Relaxed structures: amorphous SiO2/HfO2 with an oxide layer of 75% Ag and 25% La

Each slab has the added oxide between SiO2 below and HfO2 above. Learned potentials melted, quenched and relaxed it. DFT then relaxed only its middle, for up to 12 steps.

A slab (Ag6Hf24La2O102Si24), relaxed in r2SCAN:
158
Lattice="10.5 0 0 0 10.5 0 0 0 28" pbc="T T F"
O 4.016 4.548 5.138
O 9.2 5.596 5.21
O 5.059 8.904 5.219
O 6.581 5.103 5.344
O 1.372 5.433 5.258
O 3.246 7.139 5.318
O 7.426 7.683 5.383
O 5.934 2.507 5.502
O 7.062 10.428 5.456
O 8.515 2.015 5.605
O 2.529 9.743 5.596
Si 2.9 5.617 5.726
O 0.161 3.307 5.778
Si 5.436 4.038 5.81
Si 7.759 6.128 5.793
O 0.315 0.647 5.908
Si 0.003 4.905 5.931
Si 3.629 8.592 5.89
Si 6.535 8.962 5.885
Si 7.073 1.446 6.036
Si 9.963 1.967 6.308
Si 1.467 10.311 6.681
O 5.168 4.098 7.425
O 2.956 5.472 7.351
O 7.894 6.068 7.403
O 0.84 8.974 7.4
O 10.377 5.223 7.53
O 3.792 8.636 7.525
O 6.391 8.9 7.524
O 7.075 1.338 7.654
O 2.117 0.875 7.755
O 9.82 1.981 7.928
O 5.305 6.587 7.884
Si 4.356 5.309 8.149
O 4.625 1.343 8.234
Si 5.158 8.145 8.267
Si 9.157 5.873 8.383
Si 8.522 1.151 8.499
O 9.037 10.076 8.597
Si 10.245 8.913 8.664
Si 3.207 1.144 8.886
O 9.616 7.406 8.852
O 8.714 4.812 9.546
O 2.748 2.572 9.563
O 4.074 5.595 9.777
O 8.289 1.953 9.899
O 5.102 8.144 9.871
Ag 5.755 0.98 9.964
O 2.974 10.412 9.992
O 0.507 9.326 10.074
O 2.574 7.77 10.312
Si 8.377 3.499 10.476
Si 4.013 7.07 10.535
Si 2.07 9.277 10.71
Si 2.691 2.996 11.095
O 6.869 3.758 11.069
O 1.674 4.254 11.333
O 9.564 3.43 11.574
O 4.198 3.269 11.668
O 1.9 1.77 11.847
Ag 9.755 10.158 11.881
O 6.054 1.446 12.101
Si 5.745 3.088 12.145
O 4.399 7.086 12.098
Si 0.362 4.151 12.303
O 1.946 9.402 12.301
Ag 7.649 5.455 12.752
O 10.403 5.551 12.871
Ag 7.868 8.259 12.909
O 5.425 9.488 12.927
O 7.815 0.028 13.448
Si 6.198 0.384 13.379
Si 1.45 1.723 13.412
Si 4.84 7.993 13.396
O 6.106 3.761 13.524
O 0.793 3.208 13.605
O 0.338 0.599 13.804
Ag 10.392 7.368 13.815
O 2.789 1.129 14.126
O 6.049 7.152 14.064
O 3.611 8.295 14.395
Hf 2.086 9.618 14.401
O 5.577 1.149 14.646
O 8.338 5.166 14.896
O 0.357 8.872 15.008
Hf 9.169 10.11 15.117
O 8.034 8.496 15.247
Ag 0.724 5.002 15.365
La 7.098 3.162 15.624
Hf 7.358 6.621 15.618
O 8.672 1.432 15.777
Hf 3.879 1.436 16.046
O 2.575 2.888 16.148
O 2.591 10.342 16.257
O 5.915 5.643 16.611
O 5.324 0.108 17.045
O 9.249 9.949 17.131
O 9.005 3.497 17.213
O 1.81 5.14 17.239
O 5.344 2.854 17.254
O 8.324 6.739 17.425
O 2.285 8.215 17.693
La 4.98 8.3 17.66
Hf 9.163 1.514 17.763
O 0.706 1.438 18.021
Hf 1.98 3.138 18.027
O 3.322 1.459 18.182
Hf 5.313 4.796 18.343
Hf 2.016 10.187 18.323
Hf 9.079 8.396 18.444
Hf 9.139 5.072 18.487
O 7.38 1.483 18.612
O 4.11 6.439 18.563
Hf 1.974 6.519 18.607
Hf 5.447 1.134 18.672
O 10.427 6.744 18.733
O 3.623 3.908 19.023
O 0.294 3.993 19.036
O 7.221 4.461 18.983
O 7.212 8.88 18.952
O 0.288 9.362 19.067
O 3.883 9.642 19.076
O 2.004 0.154 20.622
O 5.507 0.152 20.619
O 9.003 0.153 20.624
O 2.005 5.401 20.61
O 5.507 5.402 20.609
O 9.005 5.401 20.608
O 2.005 2.873 20.809
O 5.503 2.874 20.81
O 9.003 2.874 20.81
O 2.005 8.127 20.814
O 5.504 8.126 20.813
O 9.005 8.126 20.814
Hf 0.255 3.988 21.091
Hf 3.754 3.987 21.093
Hf 7.253 3.988 21.091
Hf 0.255 9.241 21.106
Hf 3.755 9.239 21.104
Hf 7.254 9.24 21.105
Hf 2.004 1.404 22.204
Hf 5.504 1.402 22.203
Hf 9.003 1.406 22.205
Hf 2.004 6.649 22.196
Hf 5.504 6.649 22.196
Hf 9.004 6.648 22.196
O 0.255 0.107 22.581
O 3.758 0.105 22.578
O 7.252 0.107 22.58
O 0.254 2.549 22.62
O 3.752 2.547 22.624
O 7.252 2.549 22.622
O 0.254 5.353 22.566
O 3.755 5.353 22.566
O 7.257 5.354 22.566
O 0.254 7.793 22.625
O 3.753 7.793 22.626
O 7.252 7.794 22.624

A slab (Ag6Hf24La2O102Si24), relaxed in r2SCAN:
158
Lattice="10.5 0 0 0 10.5 0 0 0 29" pbc="T T F"
O 6.726 3.791 5.416
O 4.233 2.712 5.486
O 1.91 1.123 5.876
O 9.252 4.657 5.912
Si 5.255 3.833 6.101
O 4.84 5.424 6.08
O 0.233 6.815 6.229
O 0.331 9.541 6.251
Si 3.357 1.663 6.402
Si 7.985 3.82 6.444
O 4.16 0.255 6.63
O 8.543 8.26 6.705
O 8.288 2.269 6.763
Si 10.364 5.351 6.868
Si 10.164 8.204 6.864
Si 1.011 0.326 6.977
O 1.026 4.237 7.011
O 6.202 9.382 7.104
O 4.175 7.852 7.236
Si 4.406 6.244 7.446
Si 4.647 9.438 7.483
O 10.489 1.35 7.682
O 2.946 2.609 7.683
O 5.408 3.419 7.698
O 7.623 4.59 7.834
O 3.037 5.492 7.837
Si 7.622 9.087 7.758
Si 8.918 1.454 8.001
Si 2.288 4.052 8.012
O 8.337 10.475 8.094
O 1.908 10.267 8.201
O 9.9 5.67 8.4
O 10.433 8.205 8.478
Si 6.268 4.406 8.687
O 5.475 5.844 8.654
O 4.267 9.809 9.024
O 7.386 8.302 9.143
O 8.599 2.178 9.398
Si 10.288 6.881 9.406
O 2.038 4.011 9.617
Si 2.667 9.992 9.607
O 6.644 3.79 10.107
O 1.184 6.45 10.096
O 1.999 0.743 10.451
O 2.607 8.669 10.469
Si 7.982 3.005 10.636
O 9.243 7.17 10.589
Ag 4.639 7.693 10.558
Si 1.919 5.166 10.74
Si 7.744 7.817 10.665
O 6.765 6.545 11.119
O 9.096 3.986 11.273
O 3.315 5.628 11.473
O 7.557 9.029 11.658
O 7.458 2.028 11.844
Si 1.49 1.166 11.933
O 1.077 4.625 11.969
O 0.218 2.202 12.205
Ag 8.983 0.164 12.275
Ag 1.714 7.871 12.28
O 2.796 1.962 12.431
Si 10.266 3.808 12.429
Si 6.689 5.861 12.636
O 1.002 10.28 12.644
O 6.65 4.251 12.785
Si 3.701 5.645 13.097
O 5.197 6.312 13.134
Si 6.793 2.693 13.212
O 5.271 2.081 13.404
O 7.89 6.446 13.48
Si 3.697 2.525 13.609
O 3.706 4.132 13.634
Ag 7.081 9.266 13.73
O 9.884 4.483 13.827
O 2.82 6.568 14.074
O 0.329 8.052 14.11
Si 0.637 9.694 14.203
O 9.798 0.028 14.55
O 7.532 2.317 14.565
Hf 9.473 6.487 14.702
O 3.266 1.888 14.994
O 1.914 10.157 15.039
O 8.522 8.007 15.445
Ag 4.41 7.123 15.589
O 6.838 10.154 15.674
La 5.552 1.486 16.009
Ag 1.776 6.374 15.989
La 9.089 1.256 16.267
Hf 2.269 0.949 16.603
O 9.363 5.815 16.602
Hf 7.354 8.614 16.84
O 5.992 7.113 16.985
O 0.641 2.369 17.14
O 3.873 10.324 17.142
O 3.916 2.623 17.254
O 0.851 10.179 17.291
O 7.104 2.451 17.489
O 8.771 9.888 17.793
O 1 6.345 18.005
O 4.012 6.06 18.355
O 6.239 9.785 18.361
Hf 9.41 6.155 18.529
O 7.816 7.557 18.737
O 7.682 5.005 18.874
Hf 5.984 6.344 18.854
O 2.352 1.283 18.97
Hf 4.323 9.762 18.971
Hf 0.756 2.741 19.087
Hf 3.806 2.786 19.114
Hf 0.846 9.663 19.114
O 2.57 8.535 19.214
Hf 7.152 3.099 19.296
Hf 2.402 6.342 19.311
O 2.317 4.125 19.363
Hf 7.853 9.9 19.535
O 5.332 4.173 19.62
O 10.106 4.385 19.599
O 10.411 0.944 19.731
O 4.891 1.099 19.741
O 10.214 8.065 19.678
O 7.861 1.273 19.788
O 5.129 7.977 19.776
O 1.172 2.754 21.332
O 6.421 2.756 21.331
O 1.169 6.244 21.333
O 6.42 6.247 21.333
O 1.167 9.745 21.329
O 6.417 9.75 21.328
O 3.894 2.747 21.532
O 9.143 2.748 21.526
O 3.892 6.245 21.532
O 9.142 6.247 21.529
O 3.889 9.743 21.526
O 9.141 9.748 21.52
Hf 5.003 0.994 21.813
Hf 10.255 0.998 21.811
Hf 5.008 4.497 21.819
Hf 10.258 4.497 21.816
Hf 5.003 7.994 21.815
Hf 10.254 7.997 21.812
Hf 2.419 2.744 22.919
Hf 7.67 2.746 22.915
Hf 2.418 6.242 22.92
Hf 7.67 6.247 22.918
Hf 2.417 9.741 22.916
Hf 7.669 9.747 22.911
O 1.121 0.998 23.285
O 3.562 0.989 23.338
O 6.372 1 23.285
O 8.814 0.994 23.336
O 1.125 4.497 23.293
O 3.567 4.492 23.345
O 6.375 4.5 23.294
O 8.817 4.495 23.339
O 1.121 7.994 23.288
O 3.562 7.994 23.343
O 6.373 8.001 23.286
O 8.814 8 23.337

A slab (Ag6Hf24La2O102Si24), relaxed in r2SCAN:
158
Lattice="10.5 0 0 0 10.5 0 0 0 29" pbc="T T F"
O 2.177 1.953 5.032
O 4.917 3.121 5.294
O 10.025 1.533 5.45
O 7.594 2.522 5.546
O 1.139 9.95 5.552
O 7.888 10.375 5.679
Si 1.027 1.058 5.81
Si 3.613 2.255 5.805
O 4.228 0.771 5.979
Si 8.544 1.323 6.095
Si 6.32 3.353 6.131
O 6.665 4.953 6.138
O 7.317 7.693 6.076
O 0.892 7.412 6.291
O 9.104 5.886 6.412
O 3.289 8.769 6.43
O 0.946 4.78 6.633
Si 1.653 8.799 6.599
Si 7.544 6.204 6.719
Si 7.343 9.203 6.679
Si 0.102 6.146 6.941
Si 4.272 9.977 6.949
O 3.107 3.1 7.105
O 5.803 9.532 7.071
O 1.308 1.248 7.416
O 6.145 2.661 7.609
Si 2.081 4.221 7.64
O 8.712 1.345 7.739
O 3.034 5.487 7.996
O 8.376 9.32 7.959
O 1.35 9.315 8.141
O 3.615 0.023 8.334
O 7.179 6.339 8.298
Si 2.012 0.276 8.527
O 10.498 6.438 8.52
Si 8.544 0.18 8.863
O 1.285 3.656 8.989
O 4.798 4.306 9.122
Si 5.758 3.07 9.151
Ag 9.338 3.368 9.388
Si 3.728 5.539 9.512
Si 6.583 6.775 9.71
O 9.854 10.372 9.734
O 7.457 0.684 9.911
O 5.189 1.763 9.928
O 4.956 6.611 9.872
O 1.899 0.781 10.018
O 7.104 3.599 9.993
Si 0.77 6.725 9.971
O 2.406 6.879 9.955
O 6.879 8.32 10.047
Si 1.499 4.031 10.598
O 3.016 4.579 10.748
O 7.578 5.985 10.713
O 0.15 8.027 10.747
O 0.492 5.313 10.819
Si 6.231 1.042 10.973
Si 10.005 9.489 11.089
Si 7.328 4.533 11.389
O 1.143 2.713 11.486
Si 1.638 1.108 11.573
Si 6.997 8.852 11.576
O 5.944 10.079 11.65
O 8.573 9.256 11.832
Ag 3.338 7.194 11.946
O 0.452 10.487 11.998
O 6.486 2.039 12.156
O 8.458 3.986 12.327
O 6.005 4.976 12.369
O 2.857 0.918 12.564
O 6.518 7.714 12.611
Si 5.937 6.36 13.327
O 4.389 6.593 13.728
Ag 3.397 4.116 13.891
La 6.988 3.08 14.076
Ag 10.354 2.078 14.305
O 7.005 6.048 14.534
Ag 0.201 9.723 14.496
Hf 3.084 0.899 14.627
O 1.875 2.415 14.626
O 8.416 1.412 14.684
O 2.369 9.51 14.781
O 4.817 1.957 14.892
O 10.343 6.716 15.143
O 8.467 8.967 15.095
La 2.147 7.194 15.302
Hf 8.511 7.061 15.472
O 2.968 5.099 15.845
Hf 8.351 0.13 16.173
O 6.555 3.539 16.382
O 3.387 0.92 16.847
Ag 1.209 2.365 16.809
O 10.113 0.554 16.894
O 6.575 0.693 16.95
Hf 5.107 2.124 16.947
O 7.926 6.683 17.358
O 1.979 6.875 17.595
O 4.978 6.376 17.704
Hf 3.003 5.038 17.775
Hf 6.559 4.996 17.756
O 4.666 3.841 18.018
O 8.328 9.363 18.032
O 1.042 4.24 18.083
O 8.644 4.186 18.061
O 4.896 9.348 18.311
O 1.453 9.431 18.288
Si 10.063 4.377 18.74
Hf 3.154 10.481 18.732
Hf 10.208 10.481 18.822
Hf 6.632 10.383 18.887
O 1.401 1.364 19.021
O 4.989 1.368 18.962
O 8.397 1.2 19.084
Hf 8.358 7.489 19.288
Hf 4.871 7.529 19.37
Hf 1.497 7.63 19.382
O 10.092 5.867 19.506
O 6.757 5.86 19.612
O 3.148 5.976 19.659
O 10.088 8.507 19.679
O 6.702 8.486 19.823
O 3.174 8.592 19.881
O 10.139 3.405 20.163
O 3.163 3.29 20.476
O 6.659 3.268 20.46
O 3.174 0.758 20.729
O 6.628 0.746 20.782
O 10.19 0.835 20.797
Hf 1.474 2.217 20.881
Hf 8.345 2.187 20.861
Hf 4.905 2.298 20.921
O 4.901 6.721 21.348
O 1.399 6.722 21.353
O 8.414 6.718 21.352
Hf 6.676 5.186 21.55
Hf 3.171 5.188 21.55
Hf 10.171 5.185 21.552
O 1.42 4.199 22.049
O 4.921 4.202 22.047
O 1.404 9.293 22.03
O 4.91 9.294 22.018
O 8.404 9.289 22.033
O 8.42 4.195 22.057
Hf 3.151 10.394 22.567
Hf 6.652 10.393 22.579
Hf 10.15 10.391 22.577
O 1.41 1.229 22.732
O 4.908 1.229 22.734
O 8.411 1.225 22.75
Hf 1.407 7.625 23.159
Hf 4.908 7.63 23.154
Hf 8.41 7.621 23.16
O 3.16 6.374 23.291
O 6.661 6.376 23.288
O 10.161 6.37 23.297
O 3.163 8.816 23.87
O 6.65 8.814 23.879
O 10.156 8.811 23.879

A slab (Ag6Hf24La2O102Si24), relaxed in r2SCAN:
158
Lattice="10.5 0 0 0 10.5 0 0 0 29" pbc="T T F"
O 7.251 0.693 5.43
O 4.544 0.043 5.513
O 0.292 7.362 5.46
O 9.718 9.804 5.545
O 1.915 9.595 5.585
O 3.735 7.748 5.655
O 5.562 2.706 5.903
O 0.119 4.393 5.878
Si 0.486 8.895 6.03
Si 3.477 9.357 6.035
Si 5.759 1.071 6.067
Si 8.717 0.44 6.161
O 9.642 1.796 6.16
O 4.323 5.068 6.16
Si 0.344 5.976 6.357
Si 3.5 6.407 6.617
Si 5.507 4.121 6.775
O 1.92 6.02 6.834
Si 10.071 3.192 6.872
O 6.832 5.11 6.907
O 9.479 6.137 7.286
O 8.721 3.647 7.637
O 8.28 10.356 7.633
O 5.866 0.78 7.663
O 0.529 8.757 7.664
O 3.595 9.379 7.664
Si 8.234 5.179 7.774
O 4.152 6.838 8.044
O 6.113 8.684 8.049
O 0.654 3.058 8.088
O 5.189 3.599 8.283
Si 6.819 10.139 8.316
Si 4.563 8.34 8.468
O 0.574 0.648 8.66
Si 0.458 9.596 9.036
O 7.327 5.196 9.197
Si 0.817 2.073 9.344
Si 6.406 3.809 9.464
O 7.67 2.749 9.645
O 9.564 9.376 9.864
O 6.591 10.329 9.912
O 4.463 8.698 10.034
O 2.236 2.232 10.063
O 1.605 9.122 10.096
O 10.167 2.297 10.463
Si 8.858 3.189 10.695
Si 5.206 9.966 10.721
O 4.299 0.802 10.753
O 9.335 4.743 10.794
O 5.796 3.621 10.982
Si 2.981 1.553 11.353
O 9.074 7.333 11.369
Si 9.319 8.93 11.408
Si 1.694 9.307 11.741
O 2.055 0.383 11.998
Si 9.344 5.859 12.005
O 8.182 2.907 12.138
O 8.2 9.885 12.078
O 5.618 9.505 12.213
Si 6.563 2.937 12.277
O 0.149 9.163 12.308
O 3.245 2.663 12.491
Ag 1.625 4.048 12.619
O 2.547 8.288 12.586
O 6.287 1.379 12.683
O 0.256 5.684 12.773
Si 6.865 10.306 12.888
O 8.058 5.735 12.996
O 6.209 3.921 13.524
Ag 4.415 1.188 14.123
Si 7.33 4.996 14.218
La 1.467 7.169 14.354
O 7.033 10.007 14.433
Ag 1.038 2.286 14.884
O 8.461 4.056 14.917
Ag 8.576 8.674 15.049
O 6.404 5.783 15.237
La 4.541 4.258 15.517
O 2.971 5.834 15.635
O 3.063 1.975 15.734
O 10.044 7.312 15.708
Ag 5.372 9.475 15.681
Ag 2.603 10.302 15.66
O 9.585 1.84 15.802
O 6.729 2.229 15.876
Si 8.261 2.772 15.874
O 2.262 8.339 16.231
Hf 3.046 6.947 17.438
O 4.844 8.217 17.448
O 8.37 3.164 17.486
O 1.201 3.098 17.592
O 4.658 3.052 17.584
O 4.804 5.671 17.579
Hf 9.765 6.985 17.63
O 8.014 8.294 17.554
O 1.202 0.527 17.662
O 4.71 0.51 17.657
O 8.137 5.764 17.663
O 1.143 6.063 17.725
O 8.171 0.628 17.785
Hf 6.377 1.76 17.928
Hf 2.917 1.877 17.901
Hf 10.03 1.803 17.961
Hf 6.456 7.023 17.992
O 10.132 8.56 18.872
O 2.833 8.506 18.989
Hf 1.2 4.525 19.122
Hf 4.664 9.583 19.118
Hf 8.18 9.651 19.109
Hf 4.671 4.406 19.191
Hf 8.249 4.418 19.184
Hf 1.252 9.718 19.202
O 6.498 3.244 19.3
O 9.958 3.249 19.409
O 2.931 3.271 19.393
O 6.402 8.468 19.445
O 3.011 5.781 19.523
O 2.976 0.536 19.596
O 6.403 0.477 19.6
O 9.963 0.504 19.624
O 6.433 5.775 19.628
O 9.899 5.784 19.588
O 1.199 4.626 21.268
O 4.698 4.624 21.266
O 8.196 4.627 21.269
O 1.2 9.877 21.265
O 4.697 9.873 21.267
O 8.196 9.876 21.264
O 1.199 1.903 21.461
O 4.698 1.9 21.462
O 8.197 1.903 21.46
O 4.698 7.149 21.461
O 1.197 7.152 21.46
O 8.197 7.151 21.461
Hf 9.947 0.789 21.748
Hf 2.946 6.035 21.75
Hf 2.947 0.786 21.752
Hf 6.447 0.786 21.752
Hf 6.446 6.035 21.752
Hf 9.947 6.037 21.752
Hf 1.199 8.622 22.848
Hf 8.198 8.622 22.848
Hf 1.199 3.372 22.852
Hf 4.698 3.371 22.85
Hf 8.198 3.371 22.852
Hf 4.698 8.619 22.851
O 2.948 4.663 23.223
O 6.445 4.662 23.224
O 9.947 4.665 23.225
O 2.947 9.912 23.224
O 6.448 9.913 23.223
O 9.947 9.915 23.218
O 2.948 2.222 23.279
O 6.448 2.222 23.278
O 9.948 2.224 23.276
O 2.947 7.471 23.275
O 6.448 7.472 23.277
O 9.948 7.475 23.276

A slab (Ag6Hf24La2O102Si24), relaxed in r2SCAN:
158
Lattice="10.5 0 0 0 10.5 0 0 0 29" pbc="T T F"
O 6.674 5.241 5.404
O 9.338 4.465 5.545
O 5.724 2.921 5.649
O 8.583 6.984 5.634
O 5.652 0.36 5.778
O 0.932 2.723 5.921
O 3.814 4.537 5.859
O 0.122 8.522 5.876
O 7.84 9.416 5.872
Si 8.158 5.497 6.034
O 5.369 8.294 6.024
O 1.144 0.239 6.119
Si 5.435 4.437 6.103
O 3.397 1.702 6.212
O 3.029 6.829 6.24
Si 9.041 8.372 6.29
Si 5.002 1.686 6.394
Si 6.322 9.556 6.438
Si 0.051 3.935 6.499
Si 1.845 1.586 6.621
O 1.177 5.092 6.721
Si 1.333 9.261 6.723
Si 2.759 5.348 6.822
O 2.973 9.179 6.765
Si 4.019 7.942 6.856
O 5.596 4.886 7.665
O 8.157 5.403 7.661
O 5.412 1.902 7.94
O 9.838 3.473 7.893
O 8.956 8.503 7.912
O 6.14 9.698 8.056
O 1.737 1.59 8.241
O 4.577 7.365 8.293
O 0.969 8.95 8.279
O 3.217 5.222 8.405
Si 8.679 4.283 8.712
Si 4.744 5.787 8.718
Si 9.995 9.21 8.924
O 9.903 0.354 8.974
O 7.448 3.324 9.17
Si 6.201 2.279 9.34
Si 0.827 1.099 9.515
Si 6.054 9.908 9.633
O 6.749 0.85 9.945
O 9.226 5.037 10.004
O 4.49 9.904 10.067
O 5.039 5.605 10.244
O 1.836 0.099 10.316
O 9.691 8.522 10.344
Ag 3.294 3.9 10.425
Ag 0.728 5.596 10.433
O 6.965 8.796 10.375
O 0.452 2.314 10.539
O 5.224 2.752 10.54
Ag 7.114 5.561 10.726
Si 3.194 10.065 11.05
Si 8.329 8.671 11.249
O 2.804 8.555 11.585
O 8.164 7.242 12.026
Si 0.455 2.771 12.12
O 3.606 0.566 12.245
O 1.742 3.865 12.176
O 8.532 9.881 12.241
O 9.69 3.717 12.526
O 3.137 6.086 12.539
La 5.247 2.067 12.767
Si 3.281 7.692 12.864
O 0.464 1.55 13.146
Si 2.69 4.683 13.287
O 4.671 8.233 13.408
O 7.489 2.62 13.468
Si 8.489 6.752 13.534
O 10.13 6.709 13.582
O 3.837 3.682 13.735
Si 8.611 3.754 13.749
O 7.952 5.239 13.738
O 2.041 7.891 14.03
La 8.622 0.542 14.073
Ag 2.23 0.903 14.185
O 1.679 5.243 14.462
Si 0.955 6.687 14.489
O 6.427 10.365 14.538
O 7.765 7.745 14.566
Hf 5.932 8.482 14.951
O 9.304 3.406 15.193
O 5.004 6.673 15.543
O 10.252 10.179 15.629
O 3.228 10.17 15.695
O 0.632 7.302 15.927
Hf 1.517 9.19 15.934
Ag 9.392 6.675 17.122
O 5.408 8.772 17.052
Hf 9.277 3.454 17.216
O 8.412 1.541 17.262
O 5.503 1.585 17.326
O 7.99 4.928 17.267
O 3.25 5.032 17.337
Hf 4.289 6.867 17.271
O 2.767 8.238 17.286
O 8.09 8.755 17.258
O 2.957 1.65 17.438
Hf 9.35 10.21 17.503
Hf 4.239 10.489 17.546
Hf 4.128 3.177 17.704
O 0.737 9.64 17.919
O 0.538 3.892 17.991
O 5.886 6.647 18.505
O 5.886 3.496 18.783
O 0.746 6.747 18.81
Hf 6.891 8.475 18.822
Hf 6.939 1.614 18.852
Hf 1.858 5.112 18.939
Ag 1.173 1.623 18.953
O 6.044 10.314 18.999
Hf 7.134 5.112 19.055
Hf 1.835 8.377 19.116
O 8.425 3.292 19.259
O 3.245 6.802 19.344
O 3.268 10.033 19.259
O 8.589 10.385 19.342
O 3.165 3.457 19.376
O 8.222 6.873 19.399
O 5.066 1.552 20.925
O 10.317 1.56 20.93
O 5.06 5.055 20.92
O 10.311 5.069 20.927
O 5.067 8.55 20.928
O 10.319 8.575 20.937
O 2.536 1.559 21.122
O 7.786 1.559 21.125
O 2.53 5.058 21.113
O 7.783 5.065 21.12
O 2.537 8.561 21.125
O 7.789 8.563 21.132
Hf 3.647 3.309 21.402
Hf 8.896 3.314 21.407
Hf 3.651 6.808 21.403
Hf 8.901 6.813 21.416
Hf 3.652 10.309 21.409
Hf 8.905 10.314 21.421
Hf 1.063 1.562 22.515
Hf 6.312 1.557 22.513
Hf 1.063 5.062 22.51
Hf 6.308 5.058 22.508
Hf 1.068 8.563 22.52
Hf 6.314 8.556 22.516
O 2.206 3.313 22.932
O 5.011 3.308 22.879
O 7.453 3.31 22.931
O 10.262 3.321 22.881
O 2.212 6.808 22.931
O 5.015 6.801 22.882
O 7.458 6.806 22.941
O 10.27 6.817 22.89
O 2.212 10.314 22.937
O 5.017 10.305 22.886
O 7.458 10.31 22.943
O 10.268 10.321 22.901

A slab (Ag6Hf24La2O102Si24), relaxed in r2SCAN:
158
Lattice="10.5 0 0 0 10.5 0 0 0 29" pbc="T T F"
O 9.456 5.36 5.465
O 6.75 5.894 5.487
O 4.896 7.964 5.461
O 4.37 0.25 5.762
O 1.628 4.806 5.848
O 0.571 7.324 5.762
O 4.18 5.397 5.919
O 2.514 9.02 5.863
Si 5.356 6.507 6.08
O 6.089 2.103 6.228
O 3.513 2.834 6.206
Si 0.357 5.767 6.201
Si 4.083 9.208 6.186
O 0.042 10.028 6.216
Si 8.049 5.33 6.292
Si 1.043 8.726 6.422
Si 3.06 4.377 6.52
Si 4.574 1.642 6.58
O 7.927 3.803 6.8
O 8.487 1.21 6.997
Si 7.349 2.369 7.209
Si 9.803 0.37 7.42
O 8.207 6.273 7.613
O 5.62 6.753 7.663
O 0.142 5.611 7.821
O 4.476 9.098 7.766
O 1.114 8.47 8.014
O 0.369 1.413 8.124
O 2.906 4.525 8.143
O 4.504 1.344 8.184
O 9.441 9.755 8.548
Si 4.758 7.742 8.6
O 6.78 2.412 8.745
Si 9.351 6.058 8.726
O 3.315 7.041 8.767
Si 0.017 8.71 9.172
Si 5.592 1.52 9.306
Si 2.953 5.537 9.401
O 9.589 7.441 9.481
O 6.191 0.151 9.841
Si 0.515 1.757 9.778
O 9.345 4.985 9.938
O 0.779 3.316 10.146
O 5.278 8.221 10.06
O 1.553 5.702 10.226
O 1.983 1.124 10.252
O 4.608 2.247 10.376
O 4.034 4.778 10.365
O 9.706 1.327 10.59
O 0.749 9.099 10.552
Si 0.297 4.745 10.716
Si 5.46 9.619 10.885
Si 3.324 1.359 11.088
Ag 7.995 2.576 11.243
O 4.053 10.409 11.326
Si 4.483 3.725 11.581
Ag 8.554 10.206 11.55
O 6.08 3.466 11.973
Si 0.782 8.599 12.118
O 6.498 9.453 12.074
O 3.277 2.607 12.162
O 0.086 5.032 12.3
O 9.811 7.957 12.423
O 7.482 5.97 12.461
O 1.956 7.601 12.54
O 4.326 4.868 12.794
O 0.882 9.969 13.03
Hf 9.124 6.401 13.404
Hf 6.255 4.935 13.524
La 2.349 5.667 13.62
Ag 5.882 9.382 13.997
O 8.075 4.451 14.621
Si 1.043 9.992 14.646
O 5.588 6.309 14.815
O 0.173 6.074 14.878
O 8.181 7.46 14.852
Ag 1.815 2.317 15.06
O 2.614 9.947 15.089
O 3.231 3.854 15.206
O 0.359 0.789 15.32
O 0.257 8.707 15.331
O 5.889 3.631 15.452
O 2.359 7.175 15.702
Si 0.726 7.252 15.889
O 5.405 8.993 15.966
Si 7.398 4.08 16.056
Hf 6.719 7.332 16.075
Ag 0.091 4.293 16.213
Si 4.408 3.573 16.251
Hf 3.376 8.783 16.521
Ag 6.604 0.249 16.651
O 7.379 5.478 16.932
O 4.345 2.136 17.038
O 7.947 2.878 16.966
O 4.526 4.685 17.389
O 0.265 6.857 17.38
O 0.761 2.853 17.631
La 0.163 0.625 17.745
O 4.342 7.36 17.785
O 1.737 9.084 17.75
O 7.595 7.851 17.98
O 8.135 0.47 18.196
O 4.061 10.067 18.194
Hf 4.231 1.414 18.868
Hf 7.847 2.651 18.997
O 9.293 4.393 19.037
Hf 4.109 5.586 19.029
Hf 7.83 5.851 19.01
Hf 0.76 7.86 19.045
O 6.652 4.256 19.203
O 2.392 4.662 19.23
Hf 8.04 9.312 19.305
O 10.084 9.437 19.258
Hf 0.703 3.613 19.412
Hf 4.575 8.539 19.433
O 2.47 1.839 19.641
O 6.047 1.755 19.637
O 9.703 1.971 19.708
O 5.844 6.785 19.731
O 9.455 7.002 19.746
O 2.711 7.286 19.731
O 6.165 9.46 19.855
O 0.818 0.264 21.316
O 4.328 0.264 21.317
O 7.819 0.262 21.32
O 0.818 5.514 21.316
O 4.325 5.515 21.318
O 7.819 5.511 21.32
O 0.817 2.787 21.509
O 4.32 2.789 21.51
O 7.817 2.787 21.516
O 0.82 8.039 21.508
O 4.322 8.039 21.511
O 7.82 8.038 21.514
Hf 2.57 1.675 21.799
Hf 6.069 1.671 21.805
Hf 9.567 1.672 21.802
Hf 2.57 6.925 21.8
Hf 6.071 6.922 21.803
Hf 9.569 6.923 21.801
Hf 0.819 4.259 22.898
Hf 4.32 4.258 22.9
Hf 7.818 4.258 22.903
Hf 0.821 9.508 22.898
Hf 4.323 9.508 22.9
Hf 7.821 9.508 22.903
O 2.571 0.301 23.268
O 6.07 0.299 23.279
O 9.57 0.3 23.275
O 2.567 3.111 23.324
O 6.066 3.108 23.33
O 9.57 3.11 23.327
O 6.069 5.549 23.277
O 2.568 5.551 23.27
O 9.568 5.551 23.274
O 2.57 8.361 23.325
O 6.071 8.357 23.329
O 9.573 8.36 23.326
